Relaxed point defects in Nb2O5 (C2)

Each is one defect in a periodic cell, named by the atoms that it adds and removes. Nearby atoms may have rearranged, and its site needn't be the most stable one. Unless it was free, the lattice is the bulk crystal's, which may come from another functional.

One O vacancy (Nb48O119, charge +2), loosely relaxed in r2SCAN:
167
Lattice="0 11.424 0 -14.3633 5.712 -0.0055 4.1883 5.712 14.489" pbc="T T T"
O -3.047 1.905 0.804
O -1.085 3.896 0.811
O -1.084 7.554 0.811
O -3.047 9.546 0.804
O -1.054 11.437 0.801
O -7.042 5.726 0.865
O -3.146 5.726 0.918
O -7.129 9.529 0.897
O -7.129 13.348 0.897
O -11.4 5.725 1.025
O -11.407 9.531 1.046
O -11.407 13.342 1.046
O -9.035 7.603 1.148
O -9.036 15.271 1.148
O -9.051 11.438 1.162
O -4.973 3.819 1.342
O -13.14 7.64 1.252
O -4.972 7.632 1.343
O -13.124 11.436 1.284
O -5.009 11.438 1.326
O -13.14 15.233 1.252
Nb -6.951 3.822 1.432
Nb -10.82 7.628 1.41
Nb -6.95 7.631 1.432
Nb -10.834 11.436 1.414
Nb -6.972 11.438 1.427
Nb -10.821 15.245 1.41
Nb -13.629 17.148 1.373
Nb -3.082 3.711 1.535
Nb -3.08 7.744 1.535
Nb -13.649 9.539 1.459
Nb -3.12 11.439 1.457
Nb -13.648 13.333 1.46
O 0.549 3.82 3.248
O -10.965 7.623 3.213
O -7.177 7.623 3.196
O 0.55 7.629 3.249
O -10.995 11.436 3.219
O -7.173 11.444 3.195
O -2.821 11.446 3.197
O 0.596 11.436 3.176
O -10.966 15.248 3.213
O -7.177 15.267 3.196
O -2.751 3.69 3.255
O -2.749 7.78 3.255
O -5.079 7.627 4.92
O -5.079 11.448 4.947
O -5.08 15.269 4.92
O -3.022 5.745 5.041
O -11.412 9.527 5.141
O 1.168 9.536 5.128
O -11.412 13.347 5.142
O 1.168 13.337 5.127
O -11.428 17.149 5.107
O -7.216 5.744 5.177
O 1.167 5.725 5.192
O -7.198 9.549 5.154
O -3.041 9.541 5.205
Nb 0.64 11.436 5.206
O -7.2 13.362 5.154
O -3.041 13.374 5.203
Nb -10.859 7.627 5.301
Nb -6.939 7.674 5.328
Nb -10.857 11.438 5.292
O -9.064 11.444 5.318
O -1.147 11.439 5.315
Nb -6.953 11.484 5.321
Nb -10.86 15.249 5.301
Nb -6.941 15.293 5.329
Nb 0.649 3.819 5.39
O -9.068 7.643 5.363
Nb 0.65 7.629 5.39
Nb -3.229 7.667 5.436
Nb -3.222 11.491 5.396
O -9.068 15.247 5.362
Nb -3.229 15.314 5.431
O -1.145 3.842 5.507
O -1.145 7.612 5.508
O -6.744 7.659 7.246
O -11.156 11.435 7.191
O 0.829 11.437 7.178
O -6.797 11.456 7.237
O -11.203 15.313 7.205
O -6.744 15.257 7.246
O -11.202 18.984 7.205
O 0.997 3.73 7.261
O -3.44 7.58 7.303
O 0.998 7.717 7.261
O -3.26 11.454 7.286
O -3.439 15.341 7.3
O -9.038 11.44 9.008
Nb 0.744 11.438 8.997
O -9.037 15.272 8.962
O -9.036 19.035 8.961
O -1.107 7.631 9.102
Nb 0.681 7.638 9.149
Nb -6.959 7.679 9.128
Nb -10.829 11.436 9.057
Nb -6.934 11.483 9.128
Nb -10.832 15.242 9.063
Nb 0.681 15.239 9.148
Nb -6.957 15.287 9.129
O -1.107 15.261 9.101
Nb -10.832 19.054 9.063
Nb -3.235 7.683 9.227
Nb -3.164 11.496 9.211
Nb -3.234 15.31 9.227
O 1.215 5.725 9.283
O -11.357 9.522 9.278
O -2.926 9.549 9.329
O -11.357 13.352 9.278
O -2.924 13.37 9.328
O -7.161 9.555 9.396
O -1.02 11.446 9.417
O -7.164 13.357 9.396
O -11.411 17.149 9.369
O -7.134 17.167 9.389
O -2.956 17.172 9.406
O 1.222 9.57 9.46
O -5.058 11.457 9.505
O 1.223 13.306 9.458
O -5.097 7.664 9.612
O -5.096 15.238 9.609
O 0.764 7.581 11.236
O -10.795 11.437 11.193
O -10.689 15.21 11.19
O 0.763 15.291 11.236
O -10.688 19.087 11.19
O -2.955 7.654 11.32
O -7.354 11.447 11.299
O -3.052 11.442 11.311
O -2.956 15.233 11.319
O -7.405 15.261 11.304
O -7.405 19.058 11.304
Nb 3.437 5.725 12.978
Nb 0.641 7.609 13.031
Nb 3.459 9.522 12.963
Nb -7.062 11.439 13.04
O 2.799 11.437 12.998
Nb 3.46 13.352 12.963
Nb -7.066 15.249 13.038
Nb 0.642 15.266 13.03
Nb -7.066 19.053 13.038
Nb -3.232 11.438 13.084
O -1.027 11.437 13.115
Nb -3.215 15.243 13.086
Nb -3.216 19.058 13.086
O 2.934 7.642 13.179
O -5.152 11.437 13.191
O -5.153 15.221 13.152
O 2.933 15.232 13.178
O -5.153 19.073 13.152
O 1.195 9.55 13.319
O 1.196 13.324 13.32
O -1.117 7.607 13.361
O -1.117 15.264 13.361
O 1.225 17.149 13.418
Nb 0.711 11.437 13.514
O -2.983 9.544 13.61
O -9.148 11.436 13.608
O -2.983 13.331 13.611
O -9.153 15.283 13.636
O -3.044 17.15 13.609
O -9.153 19.014 13.636
O -7.108 13.342 13.664
O -7.081 17.149 13.67
O -7.108 20.956 13.663

One Nb vacancy (Nb47O120, charge -5), loosely relaxed in r2SCAN:
167
Lattice="0 11.424 0 -14.3633 5.712 -0.0055 4.1883 5.712 14.489" pbc="T T T"
O -3.145 1.873 0.798
O -3.144 9.583 0.798
O -1.06 3.725 0.903
O -7.183 5.727 0.901
O -1.06 7.727 0.902
O -7.181 9.543 0.891
O -1.059 11.438 0.865
O -7.181 13.336 0.891
O -11.398 9.535 1.049
O -11.398 13.338 1.048
O -11.381 5.725 1.057
O -2.95 5.729 1.145
O -9.089 11.438 1.135
O -9.079 7.645 1.172
O -9.079 15.232 1.171
O -5.073 3.827 1.287
O -13.104 7.621 1.314
O -5.073 7.628 1.288
O -13.145 11.437 1.284
O -13.104 15.253 1.314
Nb -6.992 3.818 1.394
Nb -3.155 3.845 1.36
Nb -10.857 7.63 1.423
Nb -6.993 7.637 1.393
Nb -3.154 7.614 1.361
Nb -13.652 9.523 1.443
Nb -10.86 11.436 1.419
Nb -6.982 11.44 1.421
O -5.071 11.439 1.375
Nb -3.127 11.441 1.442
Nb -13.651 13.351 1.442
Nb -10.856 15.243 1.424
Nb -13.648 17.149 1.487
O -2.865 3.675 3.13
O -2.863 7.795 3.129
O -10.973 7.629 3.237
O -7.198 7.643 3.187
O -10.957 11.436 3.231
O -7.24 11.444 3.198
O -2.811 11.447 3.19
O -10.972 15.242 3.237
O -7.197 15.246 3.187
O 0.623 3.823 3.257
O 0.623 7.627 3.256
O 0.587 11.437 3.275
O -2.985 5.743 4.905
O -5.087 7.61 4.93
O -5.068 11.449 4.909
O -5.086 15.282 4.931
O -7.219 5.74 5.14
O -11.39 9.537 5.143
O -11.39 13.339 5.143
O 1.211 5.725 5.156
O -7.186 9.545 5.162
O -3.044 9.541 5.154
O 1.206 9.519 5.199
O -7.188 13.362 5.161
O -3.034 13.375 5.157
O 1.205 13.355 5.199
O -11.399 17.15 5.157
Nb -10.868 7.632 5.323
O -9.063 7.639 5.326
Nb -6.959 7.668 5.291
Nb -3.191 7.666 5.275
Nb -10.843 11.438 5.329
Nb -6.904 11.477 5.325
Nb -10.868 15.244 5.323
O -9.063 15.251 5.327
Nb -6.96 15.282 5.292
Nb -3.19 15.307 5.27
O -1.131 3.831 5.438
Nb 0.681 3.823 5.391
O -1.132 7.629 5.435
Nb 0.681 7.628 5.391
O -9.046 11.444 5.354
Nb -3.171 11.489 5.432
O -1.151 11.435 5.495
Nb 0.688 11.437 5.524
O -3.374 7.523 7.192
O -6.815 7.619 7.225
O -11.136 11.435 7.211
O -6.781 11.452 7.23
O -11.111 15.226 7.214
O -6.813 15.285 7.226
O -3.375 15.398 7.193
O -11.111 19.069 7.214
O 0.962 3.873 7.26
O 0.96 7.574 7.26
O 0.989 11.437 7.29
O -3.412 11.46 7.259
O -9.01 11.441 8.966
O -9.046 15.242 9.026
O -9.047 19.058 9.027
Nb -6.976 7.66 9.124
Nb -3.224 7.666 9.11
O -1.117 7.669 9.13
Nb -10.796 11.436 9.114
O -1.108 11.433 9.145
Nb -10.853 15.237 9.124
O -1.116 15.227 9.129
Nb -6.978 15.286 9.125
Nb -3.222 15.331 9.113
Nb -10.853 19.057 9.124
Nb 0.686 7.633 9.201
O -3.031 9.525 9.202
Nb -6.888 11.476 9.173
O -3.011 13.401 9.215
Nb 0.687 15.244 9.201
O 1.247 5.726 9.322
O -11.337 9.542 9.287
O 1.267 9.495 9.268
Nb -3.064 11.506 9.258
O -11.338 13.331 9.286
O 1.264 13.379 9.271
O -11.357 17.148 9.269
O -7.136 9.534 9.365
O -7.132 13.369 9.372
O -7.197 17.161 9.412
O -2.9 17.173 9.377
O -5.101 7.573 9.509
O -5.063 11.444 9.479
Nb 0.731 11.437 9.522
O -5.098 15.32 9.508
O 0.813 7.634 11.235
O -10.699 11.437 11.186
O -3.005 11.444 11.219
O 0.813 15.241 11.235
O -10.841 15.275 11.211
O -10.842 19.021 11.211
O -3.034 7.688 11.259
O -7.315 11.442 11.279
O 0.89 11.434 11.261
O -7.409 15.231 11.3
O -3.033 15.21 11.261
O -7.409 19.084 11.299
Nb 3.481 5.726 13.005
Nb 3.32 9.577 13.026
Nb -6.935 11.438 13.045
Nb 3.32 13.298 13.026
Nb -3.224 15.24 13.046
Nb -3.225 19.065 13.045
Nb 0.669 7.681 13.077
Nb -2.817 11.439 13.092
Nb -7.122 15.238 13.057
Nb 0.669 15.196 13.077
O -5.2 15.289 13.136
O -5.199 19.007 13.134
Nb -7.121 19.063 13.055
O 2.962 7.592 13.18
O -5.136 11.437 13.161
O 2.962 15.284 13.18
O -1.14 7.631 13.302
O -1.097 11.437 13.299
O -1.139 15.243 13.304
O 3.2 11.437 13.387
O 1.217 17.15 13.411
O 1.291 9.469 13.52
O 1.291 13.407 13.52
O -3.098 9.497 13.623
O -3.097 13.381 13.623
O -3.063 17.151 13.594
O -9.126 11.437 13.667
O -7.09 13.353 13.69
O -9.194 15.175 13.665
O -7.166 17.149 13.675
O -9.193 19.123 13.664
O -7.089 20.944 13.69

One Nb vacancy (Nb47O120, charge -4, atomic moments summing to 0.8 μB), loosely relaxed in r2SCAN:
167
Lattice="0 11.424 0 -14.3633 5.712 -0.0055 4.1883 5.712 14.489" pbc="T T T"
O -3.138 1.876 0.787
O -7.086 5.728 0.828
O -3.136 9.585 0.787
O -1.039 3.72 0.908
O -1.039 7.734 0.906
O -7.172 9.537 0.877
O -1.044 11.441 0.867
O -7.172 13.343 0.877
O -11.363 5.726 1.057
O -2.936 5.731 1.137
O -11.374 9.532 1.061
O -9.073 11.439 1.134
O -11.374 13.343 1.061
O -5.053 3.832 1.249
O -9.053 7.601 1.165
O -9.054 15.277 1.167
O -13.08 7.622 1.32
O -5.053 7.629 1.25
O -13.122 11.438 1.293
O -13.08 15.254 1.32
Nb -6.973 3.818 1.383
Nb -3.136 3.846 1.356
Nb -10.834 7.624 1.433
Nb -6.973 7.638 1.383
Nb -3.136 7.618 1.356
Nb -10.843 11.437 1.43
Nb -6.975 11.44 1.412
O -5.063 11.442 1.35
Nb -3.121 11.443 1.411
Nb -10.834 15.251 1.434
Nb -13.629 9.521 1.452
Nb -13.629 13.355 1.451
Nb -13.632 17.15 1.494
O -2.871 3.661 3.126
O -2.868 7.813 3.124
O -10.954 7.619 3.247
O -7.172 7.633 3.174
O -10.935 11.436 3.243
O -7.227 11.443 3.19
O -2.819 11.448 3.17
O -10.957 15.252 3.247
O -7.171 15.253 3.175
O 0.645 3.82 3.265
O 0.645 7.631 3.264
O 0.601 11.438 3.278
O -2.976 5.744 4.862
O -5.076 11.446 4.892
O -5.095 7.593 4.951
O -5.094 15.289 4.953
O -7.24 5.735 5.126
O -7.188 9.542 5.148
O -3.055 9.537 5.135
O -7.192 13.354 5.149
O -3.044 13.378 5.136
O 1.213 5.725 5.168
O -11.391 9.534 5.157
O 1.203 9.522 5.213
O -11.391 13.339 5.157
O 1.201 13.351 5.214
O -11.422 17.149 5.174
Nb -10.876 7.63 5.336
O -9.071 7.642 5.334
Nb -6.972 7.653 5.292
Nb -3.195 7.659 5.265
Nb -10.844 11.437 5.34
Nb -6.916 11.465 5.323
Nb -3.168 11.492 5.324
Nb -10.878 15.245 5.336
O -9.073 15.243 5.333
Nb -6.975 15.275 5.293
Nb -3.194 15.32 5.258
O -1.134 3.832 5.43
Nb 0.677 3.823 5.397
O -1.134 7.624 5.427
Nb 0.677 7.627 5.397
O -9.045 11.44 5.378
O -1.162 11.434 5.449
Nb 0.68 11.436 5.546
O -3.351 7.513 7.186
O -6.854 7.611 7.229
O -11.145 11.436 7.222
O -6.759 11.449 7.239
O -3.424 11.455 7.207
O -11.126 15.255 7.232
O -6.856 15.285 7.23
O -3.35 15.41 7.183
O -11.127 19.041 7.231
O 0.954 3.859 7.271
O 0.952 7.59 7.271
O 0.894 11.437 7.33
O -9.023 11.443 8.97
Nb -6.996 7.649 9.13
Nb -3.234 7.673 9.103
O -1.131 7.653 9.148
Nb -10.822 11.438 9.126
Nb -3.197 11.508 9.12
O -1.13 15.238 9.146
Nb -10.883 15.253 9.143
O -9.074 15.261 9.07
Nb -6.997 15.281 9.131
Nb -3.231 15.335 9.104
Nb -10.883 19.046 9.142
O -9.074 19.039 9.069
Nb 0.673 7.634 9.207
O -3.044 9.537 9.194
O -1.163 11.441 9.211
Nb -6.943 11.465 9.165
O -3.036 13.391 9.203
Nb 0.674 15.245 9.207
O 1.245 5.727 9.323
O -11.356 9.536 9.289
O 1.222 9.513 9.311
O -11.357 13.341 9.289
O 1.222 13.364 9.313
O -11.432 17.15 9.329
O -7.166 9.536 9.365
O -7.161 13.361 9.368
O -7.206 17.16 9.427
O -2.942 17.176 9.383
O -5.116 7.594 9.493
O -5.113 15.301 9.49
O -5.084 11.444 9.561
Nb 0.646 11.438 9.566
O 0.828 7.625 11.235
O -10.692 11.439 11.186
O -2.941 11.442 11.203
O -10.867 15.279 11.232
O 0.828 15.253 11.236
O -10.868 19.021 11.231
O -3.044 7.697 11.251
O -7.331 11.442 11.288
O -7.384 15.223 11.313
O -3.043 15.204 11.25
O -7.385 19.089 11.313
O 0.674 11.437 11.353
Nb 3.506 5.727 13.01
Nb 3.338 9.573 13.047
Nb -6.904 11.438 13.039
Nb -2.832 11.439 13.019
Nb 3.337 13.304 13.046
Nb -3.213 15.242 13.034
Nb -3.214 19.064 13.034
Nb 0.681 7.679 13.073
O -5.094 11.437 13.085
Nb -7.106 15.235 13.069
Nb 0.681 15.201 13.073
Nb -7.107 19.067 13.069
O 2.976 7.59 13.189
O -0.988 11.434 13.155
O -5.177 15.275 13.161
O 2.976 15.288 13.188
O -5.177 19.022 13.16
O -1.131 7.641 13.289
O -1.131 15.238 13.29
O 3.204 11.438 13.399
O 1.224 17.152 13.424
O 1.306 9.47 13.52
O 1.305 13.41 13.52
O -3.061 9.525 13.591
O -3.057 13.354 13.588
O -3.046 17.152 13.578
O -9.107 11.438 13.666
O -7.055 13.345 13.699
O -9.167 15.174 13.673
O -7.138 17.15 13.684
O -9.167 19.126 13.672
O -7.055 20.954 13.7

One interstitial O atom (Nb48O121, charge -2), loosely relaxed in r2SCAN:
169
Lattice="0 11.424 0 -14.3633 5.712 -0.0055 4.1883 5.712 14.489" pbc="T T T"
O -3.076 1.926 0.789
O -1 3.81 0.822
O -11.674 5.728 0.788
O -3.054 5.73 0.784
O -1 7.645 0.821
O -3.076 9.533 0.789
O -1.059 11.441 0.757
O -7.194 5.73 0.892
O -6.985 9.563 0.854
O -6.984 13.321 0.852
O -11.398 9.545 1.026
O -11.399 13.333 1.025
O -8.99 7.988 1.108
O -9.034 11.443 1.148
O -8.99 14.891 1.108
O -5.018 3.847 1.32
O -13.099 7.614 1.314
O -5.019 7.61 1.322
O -13.12 11.44 1.273
O -13.1 15.264 1.313
Nb -7.005 3.817 1.423
Nb -3.115 3.828 1.415
Nb -7.008 7.644 1.424
Nb -3.117 7.634 1.415
Nb -10.841 11.439 1.405
Nb -6.982 11.442 1.418
O -4.998 11.442 1.363
Nb -3.12 11.443 1.422
Nb -13.662 17.15 1.45
Nb -10.678 7.384 1.514
Nb -13.565 9.515 1.463
Nb -13.566 13.364 1.463
Nb -10.677 15.494 1.512
O -9.823 5.728 2.178
O -2.802 3.836 3.164
O -7.165 7.64 3.207
O -2.802 7.639 3.164
O -10.989 11.439 3.237
O -7.182 11.444 3.205
O -2.763 11.448 3.165
O -7.164 15.243 3.206
O 0.602 3.834 3.265
O 0.6 7.622 3.266
O -11.059 7.88 3.254
O 0.533 11.439 3.255
O -11.058 14.997 3.252
O -5.089 7.631 4.94
O -5.085 11.441 4.92
O -5.089 15.251 4.94
O -3.03 5.746 5.086
O -3.03 9.555 5.068
O -3.032 13.36 5.066
O -11.414 17.151 5.062
O -7.208 5.727 5.17
O 1.166 5.726 5.181
Nb -10.864 7.635 5.241
O -11.427 9.549 5.24
O -7.203 9.531 5.196
O 1.171 9.537 5.172
O -11.427 13.329 5.24
O -7.204 13.348 5.198
O 1.172 13.339 5.172
Nb -10.864 15.242 5.24
O -9.065 7.628 5.312
Nb -6.962 7.621 5.339
Nb -3.218 7.687 5.341
Nb -10.859 11.439 5.273
O -9.058 11.442 5.326
Nb -6.958 11.434 5.311
Nb -3.213 11.493 5.334
Nb -6.962 15.247 5.338
O -9.065 15.256 5.309
Nb -3.218 15.3 5.341
Nb 0.654 3.821 5.362
Nb 0.653 7.629 5.363
Nb 0.653 11.437 5.366
O -1.15 3.817 5.456
O -1.15 7.632 5.458
O -1.147 11.439 5.493
O -3.393 7.668 7.238
O -11.146 11.439 7.199
O -6.794 11.441 7.239
O 0.983 11.439 7.248
O -3.405 11.465 7.231
O -11.139 15.283 7.181
O -3.391 15.256 7.238
O -11.14 19.018 7.181
O 0.94 3.808 7.254
O -6.797 7.603 7.264
O 0.94 7.646 7.255
O -6.797 15.283 7.264
O -9.048 11.445 9.027
Nb -10.854 15.255 9.049
O -9.045 15.263 9.01
Nb -10.854 19.052 9.05
O -9.045 19.052 9.01
O -1.126 7.64 9.137
Nb 0.675 7.637 9.148
Nb -10.857 11.442 9.055
Nb -6.983 11.448 9.133
O -1.124 11.448 9.101
Nb 0.676 11.443 9.146
O -1.126 15.26 9.134
Nb 0.675 15.25 9.147
Nb -6.982 7.636 9.17
Nb -3.231 7.692 9.165
Nb -3.236 11.497 9.155
Nb -6.982 15.26 9.169
Nb -3.231 15.302 9.165
O 1.212 5.73 9.298
O -11.375 9.528 9.259
O 1.22 9.542 9.316
O -2.98 9.563 9.314
O 1.219 13.342 9.315
O -11.375 13.355 9.26
O -2.978 13.364 9.316
O -11.379 17.154 9.3
O -2.993 17.176 9.294
O -7.168 9.54 9.387
O -7.169 13.352 9.385
O -5.103 11.453 9.538
O -7.164 17.158 9.475
O -5.101 7.65 9.557
O -5.101 15.252 9.556
O 0.815 7.637 11.224
O -10.879 11.439 11.158
O 0.772 11.441 11.231
O -10.763 15.242 11.203
O 0.813 15.244 11.223
O -10.764 19.061 11.203
O -2.965 7.638 11.271
O -7.339 11.444 11.299
O -2.995 11.449 11.277
O -2.964 15.263 11.271
O -7.353 15.195 11.355
O -7.352 19.116 11.355
Nb 3.429 5.728 12.96
Nb 0.683 7.641 13.035
Nb 3.483 9.537 13.004
Nb 0.67 11.441 13.044
Nb 3.483 13.344 13.004
Nb 0.683 15.241 13.034
Nb -7.056 11.441 13.061
Nb -3.196 11.444 13.06
Nb -7.015 15.227 13.108
O -5.103 15.277 13.131
Nb -3.174 15.253 13.055
O -5.103 19.024 13.132
Nb -7.015 19.078 13.109
Nb -3.175 19.059 13.056
O 2.939 7.637 13.167
O -5.127 11.439 13.2
O 2.959 11.44 13.167
O 2.939 15.243 13.167
O -1.092 7.651 13.284
O -1.105 11.44 13.334
O -1.092 15.226 13.285
O 1.232 9.544 13.417
O 1.232 13.337 13.417
O 1.186 17.153 13.409
O -9.159 11.438 13.464
O -3.004 9.54 13.58
O -3.004 13.344 13.579
O -9.109 15.22 13.616
O -2.989 17.154 13.579
O -9.108 19.082 13.616
O -6.995 13.33 13.723
O -7.063 17.152 13.658
O -6.994 20.974 13.724

One interstitial Nb atom (Nb49O120, charge +5), loosely relaxed in r2SCAN:
169
Lattice="0 11.424 0 -14.3633 5.712 -0.0055 4.1883 5.712 14.489" pbc="T T T"
O -3.105 1.921 0.801
O -1.042 3.815 0.824
O -3.103 5.717 0.797
O -1.039 7.628 0.825
O -3.101 9.546 0.797
O -1.043 11.444 0.824
O -7.131 5.729 0.909
O -7.131 9.541 0.909
O -7.144 13.346 0.909
O -11.375 5.718 1.029
O -11.374 9.538 1.03
O -9.054 11.432 1.104
O -11.37 13.34 1.105
O -9.055 15.255 1.104
O -9.045 7.633 1.168
O -13.103 7.628 1.285
O -5.037 7.633 1.334
O -13.073 11.435 1.346
O -13.075 15.245 1.346
Nb -6.959 3.828 1.391
O -5.054 3.82 1.415
Nb -3.094 3.826 1.437
Nb -10.827 7.629 1.437
Nb -6.969 7.636 1.443
Nb -3.119 7.634 1.432
Nb -6.96 11.443 1.391
O -5.053 11.444 1.407
Nb -3.095 11.442 1.436
Nb -13.636 9.529 1.464
Nb -10.807 11.436 1.48
Nb -13.632 13.34 1.477
Nb -10.807 15.244 1.478
Nb -13.637 17.15 1.465
O -2.772 3.842 3.176
O -10.981 7.624 3.243
O -7.189 7.637 3.242
O -2.823 7.641 3.176
O -7.322 11.483 3.234
O -2.779 11.45 3.175
O -7.333 15.221 3.234
O 0.594 3.803 3.269
O 0.544 7.626 3.272
O -10.74 11.409 3.31
O 0.592 11.452 3.27
O -10.745 15.268 3.309
O -5.129 7.661 4.92
O -5.081 11.306 4.934
O -5.085 15.355 4.922
O -3.182 13.367 5.049
O -3.062 5.753 5.091
O -3.03 9.565 5.084
Nb -6.884 11.362 5.142
O -11.488 13.341 5.109
Nb -6.89 15.339 5.139
O 1.214 5.715 5.17
O 1.202 9.534 5.174
O -11.334 9.562 5.191
O 1.241 13.34 5.175
O -11.349 17.112 5.192
Nb -10.845 7.626 5.315
O -9.052 7.614 5.299
Nb -6.971 7.65 5.314
Nb 0.695 3.809 5.373
O -7.317 5.707 5.401
Nb 0.623 7.623 5.379
Nb -3.228 7.71 5.354
O -7.369 9.572 5.393
Nb 0.696 11.442 5.374
Nb -10.892 11.473 5.368
Nb -3.118 11.509 5.36
O -7.152 13.342 5.395
Nb -10.892 15.205 5.365
Nb -3.12 15.324 5.357
O -1.128 3.776 5.475
O -1.182 7.614 5.472
O -1.126 11.496 5.48
O -9.115 14.781 5.844
O -9.127 11.927 5.855
O -6.721 7.652 7.241
O -3.458 7.677 7.245
O -11.351 11.452 7.228
O -3.388 11.486 7.244
Nb -8.177 13.343 7.237
O -11.347 15.211 7.226
O -3.385 15.269 7.242
O -11.121 19.048 7.213
O 0.975 3.803 7.258
O 0.926 7.621 7.259
O 0.976 11.452 7.259
O -6.91 11.737 7.251
O -6.909 14.947 7.251
O -9.129 11.923 8.576
O -9.119 14.783 8.581
O -9.048 19.045 9.048
O -1.175 7.635 9.102
Nb -6.989 7.655 9.101
Nb -10.889 11.477 9.075
O -1.114 11.508 9.104
O -7.2 13.344 9.138
Nb -10.889 15.207 9.074
O -1.116 15.203 9.105
Nb -3.122 15.341 9.15
Nb -10.837 19.053 9.098
Nb 0.624 7.629 9.165
Nb -3.261 7.72 9.163
O -7.397 9.577 9.161
Nb 0.708 11.447 9.163
Nb -3.122 11.515 9.152
Nb 0.707 15.238 9.163
O -7.353 17.133 9.156
O 1.233 5.72 9.321
O 1.227 9.537 9.316
O -11.312 9.566 9.273
O -2.992 9.567 9.345
Nb -6.898 11.372 9.283
O 1.271 13.342 9.326
Nb -6.902 15.34 9.279
O -11.32 17.113 9.27
O -3.01 17.194 9.332
O -11.464 13.342 9.365
O -3.146 13.376 9.382
O -5.102 11.309 9.522
O -5.104 15.38 9.526
O -5.158 7.666 9.58
O 0.716 7.629 11.225
O -10.573 11.415 11.153
O 0.798 11.436 11.222
O 0.796 15.244 11.223
O -10.578 15.266 11.153
O -10.771 19.048 11.208
O -3 7.645 11.288
O -3.004 11.441 11.277
O -7.396 11.486 11.265
O -7.402 15.209 11.261
O -2.997 15.285 11.275
O -7.34 19.059 11.266
Nb 3.495 5.725 12.949
Nb 3.495 9.532 12.95
Nb 0.65 7.63 13.041
Nb 0.672 11.434 13.04
Nb 3.472 13.34 13.006
Nb 0.672 15.249 13.04
Nb -7.053 19.054 13.029
O 2.953 7.629 13.092
Nb -7.037 11.433 13.06
O -5.154 11.431 13.127
Nb -3.178 11.449 13.055
O -5.154 15.246 13.119
Nb -3.177 15.25 13.053
Nb -7.037 15.252 13.056
Nb -3.203 19.061 13.061
O 2.951 11.424 13.153
O 2.952 15.257 13.15
O -5.145 19.054 13.158
O -1.113 11.435 13.313
O -1.113 15.249 13.315
O -1.123 7.63 13.358
O 1.24 9.53 13.402
O 1.234 13.342 13.417
O 1.24 17.154 13.4
O -9.125 11.432 13.644
O -3.036 13.347 13.605
O -9.125 15.247 13.643
O -3.014 17.151 13.647
O -3.012 9.542 13.65
O -7.078 13.341 13.666
O -7.084 17.145 13.654
O -9.115 19.051 13.651
O -7.085 20.96 13.655
